Relaxed structures from a DFT study of these cases:
- atomic Cl on the Al-terminated RuAl(100) surface; 1.4 Cl atoms/nm²
- subsurface interstitial Cl under the Al-terminated RuAl(100) surface; 1.4 Cl atoms/nm²
- inward diffusion of Cl at the Al-terminated RuAl(100) surface; 1.4 Cl atoms/nm²
- outward diffusion of Cl at the Al-terminated RuAl(100) surface; 1.4 Cl atoms/nm²
- the transition state for diffusion of Cl into the Al-terminated RuAl(100) surface; 1.4 Cl atoms/nm²

They can include metastable forms, forms that only their symmetry keeps from distorting, and reference structures, such as a clean host or a free molecule. Many lattices were held, and may come from another functional. Learned potentials proposed many of the starting structures, and made any amorphous part.

A slab (40 Al, 1 Cl and 32 Ru atoms), relaxed in rev-vdW-DF2 with the first 24 atoms held:
73
Lattice="8.4615 0 0 0 8.4615 0 0 0 25.5" pbc="T T F"
Al 0 0 5.5
Al 4.231 0 5.5
Al 2.115 2.115 5.5
Al 6.346 2.115 5.5
Al 0 4.231 5.5
Al 4.231 4.231 5.5
Al 2.115 6.346 5.5
Al 6.346 6.346 5.5
Ru 2.115 0 6.996
Ru 6.346 0 6.996
Ru 0 2.115 6.996
Ru 4.231 2.115 6.996
Ru 2.115 4.231 6.996
Ru 6.346 4.231 6.996
Ru 0 6.346 6.996
Ru 4.231 6.346 6.996
Al 0 0 8.492
Al 4.231 0 8.492
Al 2.115 2.115 8.492
Al 6.346 2.115 8.492
Al 0 4.231 8.492
Al 4.231 4.231 8.492
Al 2.115 6.346 8.492
Al 6.346 6.346 8.492
Ru 2.115 0 9.986
Ru 6.346 0 9.986
Ru 0 2.115 9.986
Ru 4.231 2.116 9.987
Ru 2.115 4.231 9.987
Ru 6.346 4.231 9.987
Ru 0 6.346 9.986
Ru 4.231 6.346 9.987
Al -0.001 0.001 11.477
Al 4.23 0.001 11.476
Al 2.114 2.116 11.476
Al 6.346 2.115 11.476
Al 0 4.231 11.476
Al 4.23 4.231 11.477
Al 2.114 6.347 11.476
Al 6.346 6.347 11.476
Ru 2.117 0.001 12.968
Ru 6.344 0.001 12.968
Ru -0.001 2.118 12.968
Ru 4.231 2.117 12.966
Ru 2.117 4.232 12.966
Ru 6.345 4.231 12.967
Ru -0.001 6.345 12.968
Ru 4.23 6.345 12.966
Al 0 0.001 14.449
Al 4.23 0.001 14.459
Al 2.118 2.119 14.454
Al 6.342 2.119 14.455
Al 0 4.232 14.459
Al 4.231 4.232 14.476
Al 2.118 6.344 14.454
Al 6.342 6.344 14.455
Ru 2.113 0.001 16
Ru 6.347 0.001 16.001
Ru 0 2.115 16
Ru 4.23 2.131 16.017
Ru 2.13 4.231 16.016
Ru 6.332 4.232 16.017
Ru 0 6.349 16.001
Ru 4.231 6.332 16.017
Al 0 0 17.268
Al 4.23 0 17.26
Al 2.12 2.12 17.267
Al 6.342 2.12 17.267
Al 0.001 4.231 17.26
Al 2.119 6.343 17.267
Al 6.343 6.342 17.267
Al 4.231 4.231 17.483
Cl 4.233 4.231 19.694

A slab (40 Al, 1 Cl and 32 Ru atoms), relaxed in rev-vdW-DF2 with the first 24 atoms held:
73
Lattice="8.4615 0 0 0 8.4615 0 0 0 25.5" pbc="T T F"
Al 0 0 5.5
Al 4.231 0 5.5
Al 2.115 2.115 5.5
Al 6.346 2.115 5.5
Al 0 4.231 5.5
Al 4.231 4.231 5.5
Al 2.115 6.346 5.5
Al 6.346 6.346 5.5
Ru 2.115 0 6.996
Ru 6.346 0 6.996
Ru 0 2.115 6.996
Ru 4.231 2.115 6.996
Ru 2.115 4.231 6.996
Ru 6.346 4.231 6.996
Ru 0 6.346 6.996
Ru 4.231 6.346 6.996
Al 0 0 8.492
Al 4.231 0 8.492
Al 2.115 2.115 8.492
Al 6.346 2.115 8.492
Al 0 4.231 8.492
Al 4.231 4.231 8.492
Al 2.115 6.346 8.492
Al 6.346 6.346 8.492
Ru 6.346 0 9.987
Ru 0 2.115 9.987
Ru 4.231 2.116 9.986
Ru 2.115 4.23 9.986
Ru 6.345 4.231 9.986
Ru 0.001 6.346 9.986
Ru 4.232 6.347 9.986
Ru 2.115 8.461 9.986
Al 4.232 0.003 11.476
Al 8.46 0.002 11.478
Al 2.114 2.113 11.476
Al 6.348 2.114 11.478
Al 4.229 4.233 11.475
Al 8.459 4.23 11.476
Al 2.118 6.344 11.475
Al 6.349 6.347 11.476
Ru 6.346 0 12.973
Ru 0.001 2.116 12.973
Ru 4.231 2.118 12.966
Ru 2.113 4.228 12.961
Ru 6.343 4.23 12.966
Ru 0.004 6.347 12.966
Ru 4.234 6.349 12.961
Ru 2.115 8.458 12.966
Al 4.222 0.026 14.456
Al 2.125 2.089 14.456
Al 6.337 2.124 14.46
Al 4.238 4.223 14.457
Al 8.436 4.24 14.456
Al 6.373 6.337 14.455
Al 2.109 6.353 14.457
Al 0.009 8.453 14.46
Ru 2.111 4.225 15.942
Ru 4.236 6.351 15.942
Ru 6.351 0.004 15.999
Ru 4.228 2.141 16.048
Ru 8.458 2.111 15.999
Ru 6.32 4.234 16.048
Ru 0.027 6.343 16.047
Ru 2.119 8.435 16.048
Al 2.108 2.123 17.257
Al 6.344 2.118 17.286
Al 0.009 4.223 17.257
Al 6.339 6.354 17.257
Al 0.003 8.459 17.285
Al 4.239 8.453 17.257
Al 4.172 4.29 17.372
Al 2.175 6.286 17.371
Cl 3.174 5.288 19.415

A slab (40 Al, 1 Cl and 32 Ru atoms), relaxed in rev-vdW-DF2 with the first 24 atoms held:
73
Lattice="8.4615 0 0 0 8.4615 0 0 0 25.5" pbc="T T F"
Al 0 0 5.5
Al 4.231 0 5.5
Al 2.115 2.115 5.5
Al 6.346 2.115 5.5
Al 0 4.231 5.5
Al 4.231 4.231 5.5
Al 2.115 6.346 5.5
Al 6.346 6.346 5.5
Ru 2.115 0 6.996
Ru 6.346 0 6.996
Ru 0 2.115 6.996
Ru 4.231 2.115 6.996
Ru 2.115 4.231 6.996
Ru 6.346 4.231 6.996
Ru 0 6.346 6.996
Ru 4.231 6.346 6.996
Al 0 0 8.492
Al 4.231 0 8.492
Al 2.115 2.115 8.492
Al 6.346 2.115 8.492
Al 0 4.231 8.492
Al 4.231 4.231 8.492
Al 2.115 6.346 8.492
Al 6.346 6.346 8.492
Ru 6.349 0.003 9.984
Ru 4.234 2.117 9.991
Ru 8.457 2.12 9.981
Ru 2.113 4.228 9.984
Ru 6.345 4.232 9.978
Ru 4.228 6.349 9.989
Ru 8.46 6.343 9.991
Ru 2.119 8.458 9.995
Al 0.022 0.006 11.449
Al 2.11 2.094 11.449
Al 4.239 0.007 11.467
Al 6.349 2.14 11.477
Al 4.247 4.244 11.466
Al 8.437 4.228 11.477
Al 2.109 6.338 11.467
Al 6.333 6.33 11.466
Ru 6.39 0.008 12.904
Ru 2.108 4.187 12.904
Ru 0.009 2.107 12.993
Ru 4.215 2.136 12.992
Ru 6.336 4.241 12.989
Ru 4.219 6.358 12.998
Ru 8.442 6.362 12.992
Ru 2.121 8.456 12.951
Al 4.498 0.088 14.358
Al 2.028 6.079 14.358
Al 8.34 0.016 14.451
Al 6.36 2.123 14.468
Al 2.1 2.238 14.451
Al 4.189 4.236 14.466
Al 8.454 4.218 14.468
Al 6.342 6.388 14.466
Cl 2.467 8.111 15.315
Ru 6.31 4.268 15.963
Ru 6.33 0.028 16.087
Ru 0.057 2.059 16.112
Ru 4.172 2.093 16.133
Ru 2.088 4.248 16.087
Ru 0.023 6.406 16.133
Ru 4.133 6.445 16.081
Al 6.349 2.199 17.291
Al 8.379 4.229 17.291
Al 4.243 4.262 17.279
Al 6.316 6.335 17.279
Ru 2.113 0.003 17.456
Al 8.213 0.019 17.646
Al 2.097 2.364 17.647
Al 4.493 0.074 17.722
Al 2.043 6.084 17.722

A slab (40 Al, 1 Cl and 32 Ru atoms), relaxed in rev-vdW-DF2 with the first 24 atoms held:
73
Lattice="8.4615 0 0 0 8.4615 0 0 0 25.5" pbc="T T F"
Al 0 0 5.5
Al 4.231 0 5.5
Al 2.115 2.115 5.5
Al 6.346 2.115 5.5
Al 0 4.231 5.5
Al 4.231 4.231 5.5
Al 2.115 6.346 5.5
Al 6.346 6.346 5.5
Ru 2.115 0 6.996
Ru 6.346 0 6.996
Ru 0 2.115 6.996
Ru 4.231 2.115 6.996
Ru 2.115 4.231 6.996
Ru 6.346 4.231 6.996
Ru 0 6.346 6.996
Ru 4.231 6.346 6.996
Al 0 0 8.492
Al 4.231 0 8.492
Al 2.115 2.115 8.492
Al 6.346 2.115 8.492
Al 0 4.231 8.492
Al 4.231 4.231 8.492
Al 2.115 6.346 8.492
Al 6.346 6.346 8.492
Ru 4.296 2.115 10.001
Ru 8.397 2.115 10.003
Ru 6.346 4.246 10.024
Ru 2.115 4.296 10.002
Ru 4.245 6.346 10.024
Ru 8.447 6.346 10.023
Ru 2.115 8.396 10.002
Ru 6.346 8.447 10.024
Al 2.118 2.115 10.959
Al 6.344 2.115 11.518
Al 4.257 4.257 11.529
Al 8.435 4.257 11.527
Al 2.115 6.346 11.518
Al 4.257 8.435 11.529
Al 8.435 8.435 11.528
Al 6.346 6.346 11.592
Ru 6.346 0.024 13.111
Cl 2.109 2.115 13.075
Ru 4.344 2.115 13.126
Ru 8.339 2.115 13.125
Ru 6.346 4.207 13.11
Ru 2.115 4.349 13.126
Ru 0.023 6.346 13.11
Ru 4.206 6.346 13.111
Ru 2.115 8.342 13.126
Al 6.347 6.345 14.613
Al 6.343 2.115 14.727
Al 4.256 4.254 14.679
Al 8.438 4.255 14.679
Al 2.115 6.346 14.728
Al 4.256 8.436 14.679
Al 8.438 8.436 14.679
Al 2.12 2.115 15.204
Ru 6.348 0.001 16.232
Ru 6.348 4.227 16.232
Ru 0.004 6.345 16.232
Ru 4.23 6.345 16.232
Ru 4.249 2.114 16.321
Ru 8.446 2.114 16.314
Ru 2.117 4.247 16.317
Ru 2.116 8.444 16.317
Al 4.258 4.256 17.526
Al 8.438 4.254 17.525
Al 6.348 6.345 17.475
Al 4.258 8.434 17.526
Al 8.437 8.435 17.525
Al 6.349 2.114 17.553
Al 2.117 6.345 17.553
Al 2.116 2.115 17.719

A slab (40 Al, 1 Cl and 32 Ru atoms), relaxed in rev-vdW-DF2 with the first 24 atoms held:
73
Lattice="8.4615 0 0 0 8.4615 0 0 0 25.5" pbc="T T F"
Al 0 0 5.5
Al 4.231 0 5.5
Al 2.115 2.115 5.5
Al 6.346 2.115 5.5
Al 0 4.231 5.5
Al 4.231 4.231 5.5
Al 2.115 6.346 5.5
Al 6.346 6.346 5.5
Ru 2.115 0 6.996
Ru 6.346 0 6.996
Ru 0 2.115 6.996
Ru 4.231 2.115 6.996
Ru 2.115 4.231 6.996
Ru 6.346 4.231 6.996
Ru 0 6.346 6.996
Ru 4.231 6.346 6.996
Al 0 0 8.492
Al 4.231 0 8.492
Al 2.115 2.115 8.492
Al 6.346 2.115 8.492
Al 0 4.231 8.492
Al 4.231 4.231 8.492
Al 2.115 6.346 8.492
Al 6.346 6.346 8.492
Ru 2.115 0 9.988
Ru 6.347 0 9.985
Ru 0.001 2.115 9.986
Ru 4.23 2.116 9.987
Ru 2.115 4.231 9.988
Ru 6.347 4.232 9.985
Ru 0 6.346 9.986
Ru 4.23 6.346 9.984
Al 4.23 -0.001 11.473
Al 2.115 2.116 11.477
Al 6.345 2.116 11.467
Al 0.001 4.232 11.474
Al 4.23 4.232 11.473
Al 2.116 6.346 11.472
Al 6.346 6.346 11.469
Al 0.001 8.461 11.474
Ru 6.35 0.004 12.96
Ru 4.238 2.116 12.971
Ru 8.449 2.116 12.969
Ru 2.111 4.243 12.975
Ru 6.35 4.227 12.96
Ru 0.002 6.347 12.971
Ru 4.231 6.347 12.964
Ru 2.112 8.45 12.975
Al 4.217 0.012 14.442
Al 2.112 2.116 14.369
Al 4.217 4.22 14.442
Al 6.355 6.346 14.423
Al 0.019 0.006 14.471
Al 6.344 2.116 14.455
Al 0.019 4.225 14.471
Al 2.105 6.347 14.466
Ru 6.363 0.01 15.942
Ru 6.363 4.222 15.942
Ru 0.006 6.347 16.019
Ru 4.219 6.347 15.955
Ru 2.113 0.059 16.099
Ru 0.089 2.116 16.052
Ru 4.156 2.116 16.08
Ru 2.113 4.173 16.1
Al 6.34 6.347 17.235
Al 6.328 2.116 17.271
Al 4.326 4.304 17.272
Al 2.116 6.346 17.269
Al 4.326 8.39 17.272
Cl 2.078 2.116 17.377
Al 8.367 4.3 17.48
Al 8.367 8.392 17.48
Al 8.434 2.116 19.07

A slab (40 Al, 1 Cl and 32 Ru atoms), relaxed in rev-vdW-DF2 with the first 24 atoms held:
73
Lattice="8.4615 0 0 0 8.4615 0 0 0 25.5" pbc="T T F"
Al 0 0 5.5
Al 4.231 0 5.5
Al 2.115 2.115 5.5
Al 6.346 2.115 5.5
Al 0 4.231 5.5
Al 4.231 4.231 5.5
Al 2.115 6.346 5.5
Al 6.346 6.346 5.5
Ru 2.115 0 6.996
Ru 6.346 0 6.996
Ru 0 2.115 6.996
Ru 4.231 2.115 6.996
Ru 2.115 4.231 6.996
Ru 6.346 4.231 6.996
Ru 0 6.346 6.996
Ru 4.231 6.346 6.996
Al 0 0 8.492
Al 4.231 0 8.492
Al 2.115 2.115 8.492
Al 6.346 2.115 8.492
Al 0 4.231 8.492
Al 4.231 4.231 8.492
Al 2.115 6.346 8.492
Al 6.346 6.346 8.492
Ru 0.003 2.113 9.984
Ru 4.235 2.119 9.995
Ru 2.114 4.234 9.991
Ru 6.344 4.229 9.988
Ru 4.228 6.349 9.984
Ru 8.461 6.345 9.978
Ru 2.111 8.458 9.982
Ru 6.349 8.46 9.991
Al 4.225 0.021 11.449
Al 2.137 2.11 11.449
Al 6.354 2.11 11.466
Al 4.225 4.238 11.466
Al 8.45 4.247 11.466
Al 2.091 6.349 11.477
Al 6.363 6.335 11.466
Al 0.003 8.437 11.477
Ru 0.043 2.108 12.903
Ru 4.224 6.389 12.903
Ru 2.124 0.009 12.994
Ru 4.237 2.122 12.95
Ru 2.098 4.215 12.993
Ru 6.335 4.22 12.998
Ru 8.453 6.337 12.991
Ru 6.331 8.444 12.993
Al 6.607 2.037 14.356
Al 1.991 2.1 14.447
Al 4.153 4.492 14.356
Al 4.216 8.337 14.447
Al 8.458 4.191 14.465
Al 6.306 6.343 14.465
Al 2.111 6.359 14.467
Al 0.012 8.457 14.467
Cl 4.565 2.449 15.328
Ru 8.427 6.311 15.964
Ru 6.287 0.03 16.134
Ru 2.175 0.059 16.116
Ru 8.446 2.091 16.084
Ru 6.247 4.131 16.081
Ru 2.145 4.172 16.133
Ru 4.207 6.331 16.084
Al 8.433 4.244 17.278
Al 2.036 6.35 17.29
Al 6.36 6.318 17.278
Al 0.003 8.382 17.29
Ru 4.232 2.116 17.476
Al 1.867 2.1 17.647
Al 4.215 8.213 17.647
Al 6.615 2.049 17.725
Al 4.164 4.5 17.725

A slab (40 Al, 1 Cl and 32 Ru atoms), relaxed in rev-vdW-DF2 with the first 24 atoms held:
73
Lattice="8.4615 0 0 0 8.4615 0 0 0 25.5" pbc="T T F"
Al 0 0 5.5
Al 4.231 0 5.5
Al 2.115 2.115 5.5
Al 6.346 2.115 5.5
Al 0 4.231 5.5
Al 4.231 4.231 5.5
Al 2.115 6.346 5.5
Al 6.346 6.346 5.5
Ru 2.115 0 6.996
Ru 6.346 0 6.996
Ru 0 2.115 6.996
Ru 4.231 2.115 6.996
Ru 2.115 4.231 6.996
Ru 6.346 4.231 6.996
Ru 0 6.346 6.996
Ru 4.231 6.346 6.996
Al 0 0 8.492
Al 4.231 0 8.492
Al 2.115 2.115 8.492
Al 6.346 2.115 8.492
Al 0 4.231 8.492
Al 4.231 4.231 8.492
Al 2.115 6.346 8.492
Al 6.346 6.346 8.492
Ru 2.115 0.006 9.986
Ru 4.234 2.113 9.982
Ru 8.458 2.113 9.983
Ru 2.115 4.24 9.982
Ru 6.346 4.227 9.987
Ru 4.232 6.346 9.992
Ru 8.461 6.346 9.992
Ru 6.346 8.457 9.982
Al 2.117 2.149 11.452
Al 6.347 2.091 11.482
Al 0.002 4.223 11.469
Al 4.228 4.222 11.468
Al 6.347 6.35 11.477
Al 2.115 6.362 11.469
Al 4.25 8.457 11.478
Al 8.442 8.456 11.479
Ru 2.115 0.062 12.911
Ru 6.346 4.222 12.94
Ru 0.013 2.112 12.973
Ru 4.22 2.111 12.972
Ru 2.114 4.26 12.979
Ru 0 6.321 13.006
Ru 4.231 6.32 13.001
Ru 6.347 8.432 13.008
Al 2.117 6.553 14.318
Al 2.116 2.118 14.439
Al 6.35 2.099 14.421
Al 4.319 4.196 14.423
Al 8.372 4.196 14.426
Al 0.017 8.434 14.448
Al 4.215 8.431 14.444
Al 6.345 6.281 14.481
Ru 2.117 0.054 16.038
Ru 4.244 2.087 15.967
Ru 8.455 2.089 15.976
Ru 6.348 8.334 16.013
Ru 6.344 4.179 16.069
Cl 2.117 4.88 16.09
Ru 0.129 6.272 16.124
Ru 4.107 6.274 16.116
Al 4.27 0.021 17.275
Al 8.428 0.02 17.277
Al 6.346 2.006 17.254
Al 2.125 2.246 17.323
Al 6.346 6.275 17.281
Al 4.368 4.036 17.552
Al 8.304 4.039 17.557
Al 2.126 6.959 17.896
Ru 2.097 4.606 18.331

A slab (40 Al, 1 Cl and 32 Ru atoms), relaxed in rev-vdW-DF2 with the first 24 atoms held:
73
Lattice="8.4615 0 0 0 8.4615 0 0 0 25.5" pbc="T T F"
Al 0 0 5.5
Al 4.231 0 5.5
Al 2.115 2.115 5.5
Al 6.346 2.115 5.5
Al 0 4.231 5.5
Al 4.231 4.231 5.5
Al 2.115 6.346 5.5
Al 6.346 6.346 5.5
Ru 2.115 0 6.996
Ru 6.346 0 6.996
Ru 0 2.115 6.996
Ru 4.231 2.115 6.996
Ru 2.115 4.231 6.996
Ru 6.346 4.231 6.996
Ru 0 6.346 6.996
Ru 4.231 6.346 6.996
Al 0 0 8.492
Al 4.231 0 8.492
Al 2.115 2.115 8.492
Al 6.346 2.115 8.492
Al 0 4.231 8.492
Al 4.231 4.231 8.492
Al 2.115 6.346 8.492
Al 6.346 6.346 8.492
Ru 2.115 0.003 9.985
Ru 6.346 0 9.982
Ru 4.233 2.113 9.984
Ru 8.46 2.115 9.986
Ru 2.115 4.234 9.983
Ru 6.347 4.228 9.986
Ru 4.231 6.343 9.984
Ru 8.459 6.345 9.985
Al 8.448 0.001 11.476
Al 2.118 2.128 11.466
Al 6.347 2.106 11.479
Al -0.001 4.229 11.474
Al 4.235 4.22 11.47
Al 6.345 6.349 11.474
Al 2.11 6.35 11.466
Al 4.241 8.46 11.474
Ru 2.114 0.018 12.924
Ru 0.012 2.129 12.976
Ru 4.223 2.122 12.977
Ru 2.119 4.241 12.986
Ru 6.346 4.232 12.964
Ru 4.228 6.322 12.962
Ru 8.454 6.331 12.974
Ru 6.343 8.451 12.98
Al 2.111 2.106 14.443
Al 6.369 2.12 14.423
Al 2.106 6.406 14.366
Al 4.217 8.412 14.423
Al 0.006 8.454 14.429
Al 4.243 4.233 14.47
Al 8.459 4.241 14.473
Al 6.333 6.318 14.464
Ru 4.251 2.061 15.924
Ru 2.118 0.04 15.962
Ru 0.018 2.126 15.989
Ru 6.35 4.221 16.034
Ru 6.329 8.407 15.979
Ru 0.047 6.35 16.063
Ru 4.122 6.314 16.057
Cl 2.063 5.797 17.138
Al 6.351 2.065 17.246
Al 8.458 0.028 17.276
Al 2.165 2.187 17.317
Al 6.323 6.332 17.302
Al 4.216 0.001 17.362
Al 4.258 4.042 17.362
Al 8.45 4.143 17.404
Ru 2.215 4.175 18.74
Al 3.755 6.246 19.019

A slab (40 Al, 1 Cl and 32 Ru atoms), relaxed in rev-vdW-DF2 with the first 24 atoms held:
73
Lattice="8.4615 0 0 0 8.4615 0 0 0 25.5" pbc="T T F"
Al 0 0 5.5
Al 4.231 0 5.5
Al 2.115 2.115 5.5
Al 6.346 2.115 5.5
Al 0 4.231 5.5
Al 4.231 4.231 5.5
Al 2.115 6.346 5.5
Al 6.346 6.346 5.5
Ru 2.115 0 6.996
Ru 6.346 0 6.996
Ru 0 2.115 6.996
Ru 4.231 2.115 6.996
Ru 2.115 4.231 6.996
Ru 6.346 4.231 6.996
Ru 0 6.346 6.996
Ru 4.231 6.346 6.996
Al 0 0 8.492
Al 4.231 0 8.492
Al 2.115 2.115 8.492
Al 6.346 2.115 8.492
Al 0 4.231 8.492
Al 4.231 4.231 8.492
Al 2.115 6.346 8.492
Al 6.346 6.346 8.492
Ru 6.346 0.015 10.023
Ru 2.115 0.064 10
Ru 4.245 2.115 10.023
Ru 8.446 2.115 10.022
Ru 2.115 4.168 10.002
Ru 6.346 4.215 10.022
Ru 4.295 6.346 10
Ru 8.398 6.346 10.002
Al 2.119 6.35 10.965
Al 4.257 0.026 11.528
Al 8.435 0.026 11.527
Al 2.114 2.112 11.515
Al 4.257 4.204 11.527
Al 8.434 4.203 11.526
Al 6.342 6.345 11.515
Al 6.346 2.115 11.592
Ru 2.115 0.113 13.123
Ru 0.023 2.114 13.109
Ru 4.205 2.114 13.109
Ru 2.114 4.104 13.123
Ru 6.345 4.253 13.109
Cl 2.104 6.336 13.082
Ru 4.343 6.346 13.123
Ru 8.334 6.345 13.123
Ru 6.345 8.436 13.109
Al 6.346 2.115 14.611
Al 4.255 0.024 14.676
Al 8.439 0.024 14.676
Al 2.116 2.11 14.724
Al 4.255 4.208 14.677
Al 8.437 4.206 14.676
Al 6.34 6.347 14.724
Al 2.123 6.353 15.207
Ru 0.004 2.117 16.229
Ru 4.23 2.117 16.23
Ru 6.347 4.235 16.229
Ru 6.348 8.461 16.23
Ru 2.117 0.018 16.323
Ru 2.117 4.215 16.313
Ru 4.249 6.348 16.324
Ru 8.446 6.347 16.312
Al 4.26 0.029 17.527
Al 8.436 0.027 17.525
Al 6.348 2.118 17.473
Al 4.258 4.205 17.525
Al 8.438 4.207 17.523
Al 2.117 2.119 17.553
Al 6.351 6.348 17.553
Al 2.114 6.345 17.721

A slab (40 Al, 1 Cl and 32 Ru atoms), relaxed in rev-vdW-DF2 with the first 24 atoms held:
73
Lattice="8.4615 0 0 0 8.4615 0 0 0 25.5" pbc="T T F"
Al 0 0 5.5
Al 4.231 0 5.5
Al 2.115 2.115 5.5
Al 6.346 2.115 5.5
Al 0 4.231 5.5
Al 4.231 4.231 5.5
Al 2.115 6.346 5.5
Al 6.346 6.346 5.5
Ru 2.115 0 6.996
Ru 6.346 0 6.996
Ru 0 2.115 6.996
Ru 4.231 2.115 6.996
Ru 2.115 4.231 6.996
Ru 6.346 4.231 6.996
Ru 0 6.346 6.996
Ru 4.231 6.346 6.996
Al 0 0 8.492
Al 4.231 0 8.492
Al 2.115 2.115 8.492
Al 6.346 2.115 8.492
Al 0 4.231 8.492
Al 4.231 4.231 8.492
Al 2.115 6.346 8.492
Al 6.346 6.346 8.492
Ru 4.243 2.116 9.985
Ru 8.448 2.116 9.991
Ru 2.115 4.243 9.991
Ru 6.346 4.236 9.992
Ru 4.237 6.346 9.991
Ru 8.456 6.346 9.987
Ru 2.116 8.45 9.991
Ru 6.346 8.457 9.992
Al 2.128 2.117 11.343
Al 4.233 0.016 11.481
Al 6.335 2.116 11.475
Al 4.233 4.217 11.481
Al 8.458 4.248 11.491
Al 2.096 6.347 11.471
Al 6.366 6.347 11.508
Al 8.458 8.446 11.49
Ru 4.198 6.348 12.925
Ru 6.346 0.025 12.994
Ru 0.045 2.116 13.003
Ru 6.346 4.208 12.994
Ru 0.034 6.348 13.013
Ru 2.118 0.038 13.054
Ru 4.226 2.117 13.119
Ru 2.117 4.197 13.053
Cl 2.071 2.117 14.03
Al 6.453 2.117 14.441
Al 4.266 4.403 14.44
Al 4.267 8.292 14.44
Al 8.413 4.246 14.512
Al 2.131 6.347 14.501
Al 6.332 6.347 14.453
Al 8.412 8.449 14.513
Al 4.082 2.116 15.714
Ru 8.45 6.348 15.998
Ru 6.244 0.077 16.115
Ru 8.412 2.119 16.084
Ru 6.244 4.159 16.116
Ru 4.243 6.348 16.057
Ru 2.178 0.035 16.19
Ru 2.178 4.199 16.187
Al 8.43 4.268 17.3
Al 2.084 6.347 17.314
Al 6.376 6.349 17.29
Al 8.429 8.429 17.3
Al 1.829 2.117 17.596
Al 6.543 2.117 17.593
Al 4.233 4.484 17.625
Al 4.233 8.211 17.626
Ru 4.188 2.117 18.006

A slab (40 Al, 1 Cl and 32 Ru atoms), relaxed in rev-vdW-DF2 with the first 24 atoms held:
73
Lattice="8.4615 0 0 0 8.4615 0 0 0 25.5" pbc="T T F"
Al 0 0 5.5
Al 4.231 0 5.5
Al 2.115 2.115 5.5
Al 6.346 2.115 5.5
Al 0 4.231 5.5
Al 4.231 4.231 5.5
Al 2.115 6.346 5.5
Al 6.346 6.346 5.5
Ru 2.115 0 6.996
Ru 6.346 0 6.996
Ru 0 2.115 6.996
Ru 4.231 2.115 6.996
Ru 2.115 4.231 6.996
Ru 6.346 4.231 6.996
Ru 0 6.346 6.996
Ru 4.231 6.346 6.996
Al 0 0 8.492
Al 4.231 0 8.492
Al 2.115 2.115 8.492
Al 6.346 2.115 8.492
Al 0 4.231 8.492
Al 4.231 4.231 8.492
Al 2.115 6.346 8.492
Al 6.346 6.346 8.492
Ru 0.004 2.12 9.995
Ru 4.234 2.113 9.984
Ru 2.113 4.228 9.989
Ru 6.344 4.234 9.991
Ru 4.23 6.345 9.978
Ru 8.459 6.349 9.984
Ru 2.118 8.46 9.991
Ru 6.342 8.458 9.982
Al 8.456 0.022 11.449
Al 6.368 2.11 11.449
Al 2.123 2.11 11.467
Al 4.219 4.247 11.466
Al 8.456 4.239 11.467
Al 2.132 6.334 11.467
Al 6.322 6.349 11.477
Al 4.234 8.437 11.477
Ru 4.274 2.108 12.903
Ru 8.454 6.389 12.903
Ru 6.355 0.009 12.993
Ru 0.007 2.122 12.951
Ru 2.105 4.22 12.998
Ru 6.328 4.216 12.993
Ru 4.222 6.337 12.991
Ru 2.1 8.443 12.993
Al 2.378 2.034 14.356
Al 6.223 2.101 14.448
Al 8.38 4.494 14.357
Al 8.447 8.339 14.448
Al 4.227 4.19 14.465
Al 2.075 6.343 14.465
Al 6.342 6.359 14.468
Al 4.244 8.457 14.468
Cl 0.342 2.457 15.325
Ru 4.197 6.312 15.963
Ru 2.057 0.028 16.134
Ru 6.406 0.06 16.115
Ru 4.216 2.091 16.084
Ru 2.018 4.133 16.081
Ru 6.374 4.172 16.134
Ru 8.437 6.331 16.085
Al 4.203 4.245 17.278
Al 2.13 6.317 17.278
Al 6.266 6.35 17.29
Al 4.235 8.381 17.289
Ru 0.001 2.115 17.469
Al 6.098 2.1 17.647
Al 8.445 8.212 17.649
Al 2.383 2.047 17.723
Al 8.392 4.498 17.722
